Relaxed crystal structures

GdCuF6 (I4/m), relaxed in r2SCAN:
{"group": "I4/m", "cell": {"a": 5.645, "c": 8.17}, "sites": [["Gd", "2a", 0, 0, 0], ["Cu", "2b", 0, 0, 0.5], ["F", "4e", 0, 0, 0.2698], ["F", "8h", 0.2146, 0.3281, 0]]}

CuZrF6 (I4/mmm), relaxed in r2SCAN:
{"group": "I4/mmm", "cell": {"a": 5.584, "c": 8.371}, "sites": [["Zr", "2a", 0, 0, 0], ["Cu", "2b", 0, 0, 0.5], ["F", "4e", 0, 0, 0.2369], ["F", "8h", 0.2567, 0.2567, 0]]}

CuTaF6 (Fm-3m), relaxed in r2SCAN:
{"group": "Fm-3m", "cell": {"a": 8.177}, "sites": [["Ta", "4a", 0, 0, 0], ["Cu", "4b", 0.5, 0.5, 0.5], ["F", "24e", 0.2339, 0, 0]]}

CuF3 (P6/mmm), relaxed in r2SCAN:
{"group": "P6/mmm", "cell": {"a": 7.174, "c": 3.735}, "sites": [["Cu", "3f", 0.5, 0, 0], ["F", "3g", 0.5, 0, 0.5], ["F", "6l", 0.2064, 0.4128, 0]]}

Cu2Sc3F15 (P2/m), relaxed in r2SCAN:
{"group": "P2/m", "cell": {"a": 7.553, "b": 3.94, "c": 10.427, "beta": 90.7}, "sites": [["Sc", "1a", 0, 0, 0], ["Sc", "2m", 0.7428, 0, 0.3205], ["Cu", "2m", 0.2443, 0, 0.3163], ["F", "1b", 0, 0.5, 0], ["F", "2n", 0.744, 0.5, 0.3211], ["F", "2n", 0.2426, 0.5, 0.3165], ["F", "2m", 0.1849, 0, 0.1422], ["F", "2m", 0.8101, 0, 0.1343], ["F", "2m", 0.0063, 0, 0.3608], ["F", "2m", 0.4834, 0, 0.2733], ["F", "2m", 0.3085, 0, 0.4895]]}

CuHfF6 (I4/mmm), relaxed in r2SCAN:
{"group": "I4/mmm", "cell": {"a": 5.564, "c": 8.342}, "sites": [["Hf", "2a", 0, 0, 0], ["Cu", "2b", 0, 0, 0.5], ["F", "4e", 0, 0, 0.2367], ["F", "8h", 0.2556, 0.2556, 0]]}

Cu2Hf3F15 (P2/m), relaxed in r2SCAN:
{"group": "P2/m", "cell": {"a": 7.839, "b": 4.042, "c": 11.2, "beta": 87.42}, "sites": [["Hf", "1a", 0, 0, 0], ["Hf", "2m", 0.7569, 0, 0.3375], ["Cu", "2m", 0.2646, 0, 0.2924], ["F", "1b", 0, 0.5, 0], ["F", "2n", 0.7655, 0.5, 0.3206], ["F", "2n", 0.2609, 0.5, 0.2937], ["F", "2m", 0.198, 0, 0.0979], ["F", "2m", 0.8466, 0, 0.1505], ["F", "2m", 1.003, 0, 0.3582], ["F", "2m", 0.5351, 0, 0.2655], ["F", "2m", 0.3177, 0, 0.4987]]}

LiMgHf3F15 (Pm), no spin, relaxed in r2SCAN:
{"group": "Pm", "cell": {"a": 7.774, "b": 3.976, "c": 10.423, "beta": 90.58}, "sites": [["Hf", "1a", 0, 0, 0], ["Hf", "1a", 0.7377, 0, 0.303], ["Hf", "1a", 0.2482, 0, 0.661], ["Li", "1a", 0.2429, 0, 0.2874], ["Mg", "1a", 0.7482, 0, 0.6797], ["F", "1b", 0.0313, 0.5, -0.0881], ["F", "1b", 0.7185, 0.5, 0.3125], ["F", "1b", 0.2538, 0.5, 0.6608], ["F", "1b", -0.0301, 0.5, 0.1216], ["F", "1b", 0.7447, 0.5, 0.6722], ["F", "1a", 0.2077, 0, 0.1083], ["F", "1a", 0.8213, 0, 0.8612], ["F", "1a", 0.7722, 0, 0.108], ["F", "1a", 0.1934, 0, 0.8508], ["F", "1a", -0.0094, 0, 0.322], ["F", "1a", 0.9981, 0, 0.6305], ["F", "1a", 0.4887, 0, 0.2662], ["F", "1a", 0.4936, 0, 0.7088], ["F", "1a", 0.2852, 0, 0.4754], ["F", "1a", 0.6992, 0, 0.4879]]}
